Relaxed structures: ZrPdSn

Films of ZrPdSn were cut with (001), (010) or (100) faces. Each has the bulk's composition, and bare surfaces. Indices refer to the conventional cell of the ordered crystal (Pnma). The in-plane lattice was held at the bulk's, and all atoms relaxed.

The (001) surface of ZrPdSn (Pnma), 11.8 Å film, relaxed in PBEsol:
18
Lattice="6.4919 0 0 0 4.5198 0 0 0 23.4978" pbc="T T F"
Sn 4.913 3.39 6.437
Pd 1.186 3.39 6.619
Zr 3.272 1.13 7.618
Zr 6.412 1.13 7.905
Sn 1.826 3.39 9.122
Pd 4.604 3.39 9.142
Pd 1.992 1.13 10.426
Sn 4.731 1.13 10.476
Zr 0.004 3.39 11.509
Zr 3.25 3.39 11.989
Sn 1.485 1.13 13.022
Pd 5.238 1.13 13.072
Pd 1.358 3.39 14.356
Sn 5.072 3.39 14.375
Zr 3.166 1.13 15.592
Zr 0.026 1.13 15.88
Pd 4.432 3.39 16.879
Sn 1.667 3.39 17.061

The (100) surface of ZrPdSn (Pnma), 13.0 Å film, relaxed in PBEsol:
24
Lattice="4.5198 0 0 0 7.8567 0 0 0 25.7729" pbc="T T F"
Sn 3.39 7.205 6.855
Pd 1.13 0.802 7.205
Zr 3.39 1.974 8.236
Zr 1.13 5.911 8.174
Pd 1.13 3.269 9.05
Sn 3.39 4.548 9.776
Pd 3.39 7.193 9.809
Sn 1.13 0.681 9.95
Zr 1.13 5.722 11.3
Zr 3.39 2.057 11.377
Sn 3.39 7.155 12.654
Pd 1.13 0.623 12.841
Pd 3.39 4.552 12.932
Sn 1.13 3.227 13.118
Zr 1.13 5.986 14.396
Zr 3.39 1.794 14.473
Sn 3.39 4.609 15.823
Sn 1.13 0.619 15.996
Pd 1.13 3.265 15.964
Pd 3.39 7.197 16.723
Zr 1.13 5.903 17.537
Zr 3.39 1.982 17.599
Pd 3.39 4.731 18.568
Sn 1.13 3.277 18.918
